Relaxed structures from a DFT study of F on O's site in amorphous In-Ga-Zn oxide (In:Ga:Zn = 4:1:1)

They can include metastable forms and reference structures, such as a clean host or a free molecule. Learned potentials proposed many of the starting structures, and made any amorphous part.

A periodic cell (FGa12In48O101Zn12, charge +1), relaxed in r2SCAN:
174
Lattice="13.1745 0 0 0 13.1745 0 0 0 13.1745" pbc="T T T"
O 7.026 9.469 0.103
In 7.74 0.344 0.174
In 10.267 3.752 0.23
Zn 3.626 8.684 0.315
In 5.651 11.06 0.32
O 1.19 12.733 0.448
Ga 2.892 0.199 0.481
Ga 10.96 7.158 0.501
O 7.816 6.585 0.578
O 12.767 7.225 0.719
O 1.395 3.422 0.806
O 4.888 7.142 0.845
Ga 10.733 10.641 0.819
Ga 6.587 7.918 0.895
O 6.248 1.801 1.108
In 0.581 5.421 1.2
O 12.641 10.342 1.16
Zn 12.985 2.509 1.338
O 2.114 9.718 1.264
O 11.253 12.412 1.33
O 8.973 1.652 1.382
O 4.064 12.229 1.375
O 3.507 1.653 1.451
O 3.824 4.713 1.563
O 12.011 4.296 1.743
O 7.001 12.273 1.736
O 4.788 9.744 1.865
O 9.242 4.318 1.998
In 0.452 8.638 2.138
In 0.028 12.328 2.124
Zn 5.37 0.356 2.193
In 7.557 3.043 2.171
Ga 2.888 3.204 2.19
O 10.245 7.186 2.211
O 9.703 10.196 2.342
In 10.464 0.762 2.398
O 1.566 6.743 2.404
Ga 3.234 10.83 2.382
In 5.111 5.934 2.616
In 8.405 6.293 2.622
O 12.558 1.2 2.728
O 6.788 7.728 2.762
Zn 8.295 11.436 2.937
O 6.817 4.895 3.177
O 1.801 11.995 3.16
Ga 10.327 8.732 3.29
O 1.497 3.271 3.49
In 10.851 4.471 3.461
O 12.112 8.812 3.591
In 5.568 9.231 3.731
O 4.176 3.282 3.828
O 4.232 7.448 3.796
F 10.167 2.389 3.946
Ga 2.342 7.127 3.972
O 9.578 12.86 4.023
O 4.898 0.405 4.072
O 7.192 2.353 4.136
O 1.567 8.767 4.172
O 3.971 10.835 4.221
O 7.016 10.758 4.313
O 9.383 5.538 4.482
In 0.011 2.095 4.561
Ga 5.386 2.144 4.605
O 9.213 8.331 4.669
In 2.78 12.874 4.788
O 12.236 3.937 4.903
In 2.633 3.805 5.159
O 2.738 5.855 5.194
In 8.745 1.312 5.255
Zn 2.484 9.956 5.333
In 7.697 4.643 5.363
Zn 12.703 8.613 5.393
O 12.56 0.331 5.548
In 5.792 12.075 5.49
In 10.911 12.155 5.647
O 1.822 1.411 5.685
In 4.697 6.732 5.749
O 6.086 8.427 5.713
In 8.001 9.54 5.856
O 5.86 5.129 6.134
Zn 9.76 7.011 6.112
O 11.815 10.354 6.199
O 1.66 11.617 6.225
O 7.183 0.306 6.267
Zn 12.207 5.184 6.335
O 5.19 2.39 6.416
O 11.724 7.122 6.363
O 8.398 3.017 6.526
O 9.265 11.076 6.55
O 4.154 12.956 6.501
O 9.914 0.475 6.835
O 0.977 8.642 6.881
O 3.704 9.829 6.899
Ga 0.513 0.54 7.113
O 8.471 5.786 7.133
O 2.692 3.657 7.175
O 6.613 10.834 7.225
O 3.711 7.216 7.443
In 3.479 1.77 7.472
O 0.606 5.475 7.519
O 9.076 8.508 7.462
In 0.251 10.56 7.534
In 6.813 2.078 7.643
In 5.515 9.084 7.722
In 3.177 11.718 7.823
In 8.149 12.362 7.842
O 12.763 2.017 7.874
O 11.317 4.73 8.046
Zn 6.293 5.429 8.022
Ga 2.595 8.615 8.029
In 12.922 7.309 8.224
In 10.33 10.058 8.161
O 12.675 12.44 8.213
O 2.027 0.43 8.303
In 9.332 4.249 8.268
In 2.649 5.48 8.282
In 11.011 0.988 8.507
O 6.476 7.358 8.57
In 13.096 3.864 8.824
O 12.177 9.325 8.823
O 1.969 10.259 8.863
O 6.98 3.722 8.992
O 7.138 0.598 9.11
O 9.613 2.401 9.195
O 4.584 5.344 9.188
O 1.761 7.346 9.178
In 8.524 7.468 9.17
O 9.777 11.939 9.168
O 4.219 1.851 9.457
O 4.398 8.995 9.509
O 4.102 12.157 9.686
O 1.677 4.391 9.853
O 9.257 5.664 9.995
O 9.753 9.095 10.15
Zn 13.035 12.211 10.136
In 5.161 3.682 10.323
In 2.502 0.606 10.399
O 12.401 6.961 10.369
In 5.239 7.204 10.361
In 5.545 0.267 10.547
O 11.695 0.569 10.492
In 3.219 10.421 10.591
In 8.198 2.277 10.687
Zn 11.136 5.495 10.734
O 12.134 3.757 10.768
In 11.841 9.007 10.954
O 1.586 11.925 10.997
O 7.498 7.699 11.077
In 1.378 7.153 11.202
In 10.205 12.311 11.216
O 0.973 1.791 11.289
Ga 12.292 2.034 11.43
O 6.208 2.132 11.395
O 12.01 11.11 11.429
O 5.87 5.461 11.566
O 0.769 9.079 11.608
O 3.529 7.381 11.719
O 9.009 0.716 11.77
In 1.732 3.649 11.789
In 8.017 5.705 11.866
O 3.826 3.633 12.026
In 8.652 9.277 11.988
O 3.76 0.659 12.084
O 6.439 12.392 12.1
O 8.565 3.707 12.196
O 4.012 10.249 12.415
O 1.671 5.626 12.558
O 10.433 5.755 12.609
In 0.812 10.823 12.708
O 9.382 11.161 12.748
In 4.006 5.608 12.799
O 10.596 8.802 12.866
Zn 4.822 2.213 12.99
O 11.631 2.182 13.134

A periodic cell (FGa12In48O101Zn12, charge +1), relaxed in HSE06:
174
Lattice="13.1745 0 0 0 13.1745 0 0 0 13.1745" pbc="T T T"
O 7.043 9.46 0.099
In 7.738 0.325 0.186
In 10.282 3.797 0.215
Zn 3.633 8.691 0.328
In 5.659 11.045 0.311
O 1.211 12.714 0.442
Ga 2.908 0.191 0.47
Ga 10.965 7.177 0.508
O 7.786 6.546 0.566
O 1.392 3.451 0.809
O 4.898 7.139 0.84
O 12.76 7.235 0.753
Ga 10.748 10.654 0.832
Ga 6.597 7.912 0.89
O 6.258 1.787 1.104
In 0.584 5.441 1.189
O 12.657 10.355 1.154
Zn 12.971 2.541 1.344
O 2.126 9.713 1.288
O 8.96 1.58 1.426
O 3.5 1.662 1.418
O 4.072 12.221 1.366
O 11.275 12.412 1.37
O 3.841 4.715 1.564
O 7.004 12.246 1.728
O 12.012 4.332 1.751
O 4.813 9.746 1.862
O 9.249 4.273 1.985
In 0.457 8.646 2.144
In 0.053 12.345 2.113
Zn 5.389 0.329 2.197
In 7.572 2.998 2.19
Ga 2.893 3.204 2.181
O 10.191 7.214 2.186
O 9.715 10.205 2.348
In 10.47 0.742 2.437
O 1.583 6.752 2.38
Ga 3.244 10.831 2.383
In 5.138 5.932 2.603
In 8.4 6.245 2.585
O 12.559 1.213 2.729
O 6.8 7.71 2.754
Zn 8.29 11.423 2.949
O 6.823 4.868 3.162
O 1.809 12.019 3.16
Ga 10.316 8.73 3.29
O 1.521 3.246 3.5
In 10.85 4.445 3.464
O 12.104 8.783 3.575
In 5.577 9.22 3.726
O 4.186 3.247 3.826
O 4.254 7.43 3.789
Ga 2.359 7.12 3.946
F 10.155 2.384 3.964
O 4.904 0.379 4.077
O 7.189 2.298 4.128
O 9.593 12.862 4.063
O 1.558 8.738 4.19
O 3.959 10.801 4.208
O 7.005 10.752 4.331
O 9.379 5.531 4.44
In 0.028 2.092 4.559
Ga 5.391 2.116 4.612
O 9.234 8.368 4.703
In 2.778 12.858 4.801
O 12.244 3.929 4.889
In 2.665 3.809 5.14
O 2.755 5.847 5.162
In 8.74 1.304 5.274
Zn 2.486 9.941 5.339
In 7.715 4.672 5.375
Zn 12.695 8.623 5.387
In 5.8 12.076 5.507
O 12.545 0.36 5.567
O 1.816 1.388 5.693
In 4.688 6.743 5.75
O 6.077 8.435 5.716
In 10.916 12.167 5.686
In 8.001 9.554 5.874
O 5.875 5.16 6.116
Zn 9.769 7.041 6.13
O 11.834 10.376 6.187
O 1.666 11.602 6.228
O 7.192 0.293 6.282
Zn 12.209 5.18 6.333
O 5.194 2.356 6.424
O 11.734 7.124 6.377
O 8.377 3.02 6.512
O 4.15 12.932 6.494
O 9.274 11.077 6.579
O 9.911 0.479 6.868
O 0.977 8.655 6.906
O 3.706 9.825 6.917
Ga 0.512 0.548 7.119
O 2.714 3.662 7.146
O 8.499 5.786 7.107
O 6.619 10.824 7.232
O 3.686 7.2 7.433
In 3.474 1.776 7.474
O 0.593 5.481 7.539
O 9.054 8.521 7.492
In 0.249 10.564 7.535
In 6.82 2.081 7.648
In 5.516 9.086 7.722
In 3.168 11.716 7.822
O 12.776 2.02 7.905
In 8.146 12.36 7.859
O 11.304 4.67 8.011
Zn 6.257 5.427 8.018
Ga 2.602 8.617 8.046
In 12.935 7.329 8.219
In 10.312 10.058 8.189
O 12.685 12.442 8.208
O 2.036 0.434 8.302
In 9.32 4.266 8.269
In 2.63 5.468 8.28
In 11.009 1.058 8.504
O 6.465 7.357 8.583
In 13.083 3.876 8.829
O 12.164 9.343 8.818
O 1.979 10.265 8.875
O 6.945 3.734 8.971
O 7.115 0.594 9.101
O 9.558 2.411 9.181
O 4.555 5.341 9.19
O 1.765 7.341 9.187
In 8.507 7.486 9.193
O 9.73 11.899 9.198
O 4.2 1.857 9.459
O 4.391 8.988 9.502
O 4.114 12.165 9.672
O 1.676 4.35 9.836
O 9.247 5.68 9.98
Zn 13.028 12.227 10.127
O 9.757 9.087 10.165
In 5.147 3.683 10.312
O 12.397 6.979 10.344
In 5.201 7.188 10.342
In 2.496 0.618 10.394
In 5.543 0.275 10.546
O 11.669 0.594 10.479
In 3.251 10.45 10.582
In 8.2 2.276 10.711
O 12.104 3.76 10.74
Zn 11.13 5.519 10.731
In 11.836 9.016 10.945
O 1.589 11.935 10.99
O 7.516 7.704 11.09
In 1.378 7.173 11.201
In 10.198 12.317 11.207
O 0.97 1.807 11.294
O 6.205 2.147 11.373
Ga 12.291 2.052 11.421
O 12.009 11.125 11.416
O 5.858 5.474 11.542
O 0.733 9.071 11.633
O 3.523 7.362 11.722
O 8.986 0.702 11.774
In 1.745 3.658 11.785
In 7.991 5.705 11.847
O 3.83 3.65 12.024
In 8.672 9.277 11.999
O 3.755 0.66 12.067
O 6.418 12.407 12.111
O 8.594 3.729 12.169
O 4.031 10.233 12.397
O 1.643 5.63 12.532
O 10.454 5.775 12.611
In 0.787 10.834 12.685
O 9.411 11.16 12.744
In 4.011 5.611 12.803
O 10.609 8.81 12.86
Zn 4.825 2.209 12.987
O 11.63 2.231 13.12

A periodic cell (FGa12In48O101Zn12, charge -1), relaxed in r2SCAN:
174
Lattice="13.1745 0 0 0 13.1745 0 0 0 13.1745" pbc="T T T"
O 6.876 9.418 0.015
In 7.767 0.207 0.173
In 10.263 3.759 0.32
In 5.597 11.04 0.321
Zn 3.66 8.65 0.354
Ga 2.911 0.164 0.457
O 8.071 6.857 0.476
O 1.196 12.728 0.458
O 1.238 3.374 0.648
Ga 10.896 7.125 0.588
O 12.72 7.252 0.741
Ga 10.72 10.609 0.846
O 4.888 7.072 0.914
Ga 6.573 7.872 0.928
O 6.254 1.626 1.023
In 0.581 5.459 1.131
O 2.087 9.719 1.228
O 12.637 10.34 1.177
O 8.999 1.6 1.34
Zn 12.887 2.473 1.324
O 3.504 1.667 1.37
O 4.052 12.217 1.413
O 11.214 12.388 1.369
O 3.415 4.784 1.499
O 7.002 12.177 1.747
O 12.065 4.298 1.751
Ga 2.658 3.16 1.903
O 6.638 4.827 1.93
O 4.717 9.719 1.909
In 7.554 2.981 2.011
In 0.012 12.311 2.123
Zn 5.403 0.315 2.225
O 9.332 4.265 2.175
In 0.441 8.643 2.158
O 10.233 7.034 2.338
In 10.453 0.757 2.447
O 9.729 10.128 2.386
Ga 3.192 10.802 2.434
O 1.46 6.736 2.474
In 8.253 6.166 2.583
O 12.563 1.168 2.723
In 4.91 5.526 2.692
O 6.984 7.907 2.735
Zn 8.317 11.379 2.958
O 1.777 11.979 3.178
Ga 10.318 8.636 3.33
O 1.621 3.045 3.42
In 11.011 4.556 3.521
O 12.127 8.767 3.647
O 4.363 7.296 3.734
In 5.617 9.187 3.71
O 4.401 3.673 3.866
Ga 2.44 7.193 3.909
O 7.228 2.385 4.018
F 10.34 2.365 4.03
O 1.834 8.908 3.979
O 9.543 12.875 4.045
O 4.861 0.586 4.06
O 7.017 10.773 4.326
O 4.018 10.963 4.254
In 0.019 2.048 4.573
Ga 5.456 2.324 4.586
O 9.277 8.35 4.785
In 2.804 12.906 4.768
O 12.558 3.976 4.875
In 2.594 3.898 5.024
In 8.748 1.431 5.243
O 10.151 5.385 5.163
O 2.71 5.932 5.183
In 7.993 4.947 5.384
Zn 2.48 10.005 5.366
In 5.787 12.137 5.444
Zn 12.596 8.67 5.482
O 12.552 0.292 5.551
O 1.806 1.383 5.706
In 4.767 6.689 5.737
O 6.084 8.45 5.706
In 10.871 12.187 5.659
In 7.997 9.578 5.873
O 6.01 5.158 6.143
O 7.192 0.367 6.225
O 1.657 11.66 6.247
Zn 12.03 5.204 6.314
Zn 9.841 7.119 6.253
O 11.797 10.398 6.254
O 5.196 2.434 6.401
O 8.401 3.124 6.533
O 11.765 7.245 6.538
O 4.168 12.999 6.496
O 9.263 11.11 6.57
O 9.892 0.535 6.845
O 1.029 8.715 6.81
O 3.727 9.869 6.901
O 2.713 3.696 7.036
Ga 0.521 0.512 7.11
O 6.604 10.882 7.216
In 3.463 1.811 7.42
O 8.502 5.9 7.351
O 3.719 7.236 7.39
O 0.588 5.489 7.497
O 9.042 8.59 7.528
In 6.82 2.151 7.618
In 0.26 10.579 7.565
In 5.53 9.115 7.715
In 3.198 11.751 7.812
In 8.139 12.412 7.814
O 12.752 1.991 7.865
Zn 6.324 5.443 8.033
Ga 2.623 8.639 8.001
O 11.321 4.732 8.102
In 2.657 5.491 8.187
In 10.336 10.087 8.212
O 2.039 0.447 8.3
In 9.343 4.246 8.327
In 12.957 7.315 8.27
O 12.682 12.446 8.254
In 11.005 0.972 8.534
O 6.456 7.394 8.553
In 13.124 3.856 8.752
O 12.197 9.355 8.868
O 1.987 10.273 8.856
O 7.002 3.737 9.037
O 7.133 0.635 9.073
O 4.582 5.359 9.162
O 1.787 7.365 9.154
In 8.525 7.423 9.17
O 9.771 11.964 9.174
O 9.654 2.417 9.282
O 4.213 1.862 9.418
O 4.386 9.002 9.499
O 1.772 4.281 9.717
O 4.121 12.156 9.674
O 9.288 5.643 10.095
O 9.759 9.072 10.219
Zn 13.032 12.208 10.187
In 5.127 3.687 10.298
In 2.513 0.608 10.378
O 12.431 6.966 10.397
In 5.26 7.218 10.352
In 5.571 0.262 10.52
O 11.684 0.558 10.52
In 3.229 10.432 10.582
In 8.196 2.306 10.74
O 12.277 3.78 10.776
Zn 11.186 5.476 10.774
O 7.456 7.674 11.027
In 11.822 8.997 11.001
O 1.595 11.92 11.009
In 1.413 7.202 11.185
In 10.191 12.274 11.236
O 0.982 1.759 11.272
Ga 12.305 2.038 11.418
O 6.188 2.14 11.36
O 11.992 11.104 11.468
O 5.867 5.452 11.561
O 0.755 9.092 11.606
O 8.958 0.664 11.738
In 1.695 3.669 11.678
O 3.551 7.382 11.727
In 7.998 5.699 11.908
O 3.805 3.623 12.023
O 3.777 0.612 12.056
In 8.613 9.183 12.064
O 6.415 12.336 12.072
O 8.521 3.698 12.316
O 3.925 10.257 12.444
O 1.633 5.628 12.479
O 10.509 5.705 12.66
In 0.878 10.796 12.748
In 4.039 5.603 12.792
O 9.343 11.133 12.786
Zn 4.847 2.167 12.943
O 10.574 8.783 12.941
O 11.575 2.173 13.094

A periodic cell (FGa12In48O101Zn12, charge -1), relaxed in HSE06:
174
Lattice="13.1745 0 0 0 13.1745 0 0 0 13.1745" pbc="T T T"
O 6.901 9.413 0.018
In 7.752 0.204 0.177
In 10.278 3.811 0.311
In 5.608 11.022 0.318
Ga 2.922 0.158 0.443
Zn 3.677 8.649 0.375
O 1.214 12.71 0.448
O 8.077 6.811 0.476
Ga 10.868 7.144 0.605
O 1.229 3.406 0.654
O 12.686 7.272 0.8
Ga 10.729 10.618 0.847
O 4.914 7.075 0.897
Ga 6.609 7.853 0.918
O 6.258 1.625 1.022
In 0.552 5.49 1.114
O 2.095 9.731 1.232
O 12.648 10.353 1.172
O 3.49 1.674 1.339
Zn 12.869 2.507 1.332
O 8.98 1.535 1.374
O 4.058 12.212 1.397
O 11.23 12.388 1.397
O 3.467 4.758 1.488
O 7 12.159 1.735
O 12.07 4.328 1.773
Ga 2.648 3.164 1.883
O 6.65 4.787 1.895
O 4.724 9.729 1.927
In 7.576 2.955 2.028
In 0.027 12.327 2.103
Zn 5.412 0.3 2.223
O 9.354 4.228 2.16
In 0.447 8.655 2.168
O 10.184 7.056 2.336
O 1.521 6.76 2.394
O 9.741 10.139 2.386
Ga 3.196 10.812 2.438
In 10.455 0.739 2.472
In 8.24 6.13 2.634
O 12.565 1.178 2.722
In 4.95 5.48 2.692
O 7.012 7.916 2.717
Zn 8.308 11.361 2.958
O 1.77 11.996 3.174
Ga 10.314 8.64 3.33
O 1.674 3.024 3.436
In 11.004 4.522 3.541
O 12.127 8.759 3.645
O 4.404 7.251 3.716
In 5.646 9.16 3.696
O 4.449 3.67 3.89
Ga 2.475 7.179 3.851
O 7.227 2.31 4.002
F 10.318 2.352 4.036
O 1.853 8.88 3.976
O 4.864 0.567 4.062
O 9.565 12.878 4.079
O 7.006 10.768 4.336
O 3.994 10.971 4.256
In 0.055 2.035 4.568
Ga 5.471 2.292 4.595
O 9.3 8.399 4.811
In 2.801 12.879 4.782
O 12.559 3.932 4.865
In 2.645 3.903 5.014
O 2.715 5.928 5.134
O 10.219 5.396 5.179
In 8.744 1.424 5.259
In 7.981 4.993 5.359
Zn 2.482 9.985 5.373
Zn 12.563 8.69 5.495
In 5.787 12.134 5.454
O 12.544 0.316 5.576
O 1.809 1.354 5.714
In 4.751 6.695 5.738
O 6.068 8.457 5.701
In 10.874 12.205 5.695
In 7.997 9.592 5.889
O 7.202 0.347 6.23
O 5.991 5.181 6.151
Zn 9.847 7.126 6.25
Zn 12.014 5.197 6.307
O 11.807 10.429 6.258
O 1.661 11.642 6.254
O 5.207 2.391 6.41
O 8.378 3.136 6.509
O 4.167 12.976 6.496
O 11.764 7.269 6.57
O 9.268 11.114 6.593
O 1.025 8.732 6.832
O 9.891 0.541 6.877
O 3.729 9.862 6.917
O 2.739 3.696 7.017
Ga 0.517 0.521 7.125
O 6.609 10.866 7.218
O 8.504 5.908 7.331
In 3.466 1.809 7.422
O 3.682 7.217 7.376
O 0.576 5.492 7.513
O 9.023 8.603 7.549
In 6.836 2.152 7.621
In 0.26 10.586 7.575
In 5.527 9.114 7.712
In 3.188 11.747 7.811
In 8.136 12.407 7.825
O 12.763 1.994 7.903
Zn 6.293 5.438 8.03
Ga 2.624 8.64 8.012
O 11.303 4.688 8.086
In 2.637 5.479 8.19
In 10.322 10.085 8.23
O 2.049 0.449 8.301
In 9.325 4.261 8.307
In 12.968 7.332 8.267
O 12.695 12.451 8.262
In 11.003 1.031 8.538
O 6.44 7.394 8.557
In 13.108 3.87 8.759
O 12.185 9.38 8.87
O 1.998 10.276 8.87
O 6.966 3.741 9.019
O 7.102 0.621 9.054
O 4.553 5.36 9.175
O 1.783 7.366 9.161
In 8.504 7.429 9.171
O 9.73 11.93 9.196
O 9.59 2.423 9.253
O 4.192 1.869 9.422
O 4.386 8.996 9.495
O 1.756 4.267 9.712
O 4.13 12.162 9.662
O 9.268 5.658 10.081
O 9.757 9.062 10.227
Zn 13.022 12.213 10.193
In 5.117 3.685 10.285
In 5.239 7.208 10.342
In 2.503 0.615 10.375
O 12.421 6.987 10.371
In 5.568 0.269 10.517
O 11.66 0.583 10.515
In 3.263 10.457 10.574
O 12.241 3.778 10.749
In 8.2 2.312 10.761
Zn 11.177 5.498 10.762
O 7.455 7.683 11.026
In 11.813 9.006 10.995
O 1.602 11.919 11.011
In 1.41 7.212 11.181
In 10.18 12.281 11.227
O 0.982 1.781 11.277
O 6.189 2.149 11.34
Ga 12.303 2.056 11.417
O 5.867 5.456 11.541
O 11.979 11.114 11.459
O 0.717 9.074 11.638
O 8.93 0.654 11.736
In 1.707 3.684 11.678
O 3.543 7.346 11.721
In 7.98 5.705 11.893
O 3.769 0.615 12.038
O 3.807 3.644 12.014
In 8.623 9.191 12.055
O 6.39 12.349 12.083
O 8.557 3.721 12.287
O 3.957 10.227 12.426
O 1.577 5.632 12.459
O 10.55 5.724 12.658
In 0.88 10.786 12.745
In 4.067 5.605 12.797
O 9.363 11.135 12.776
Zn 4.849 2.166 12.937
O 10.566 8.79 12.939
O 11.57 2.221 13.088
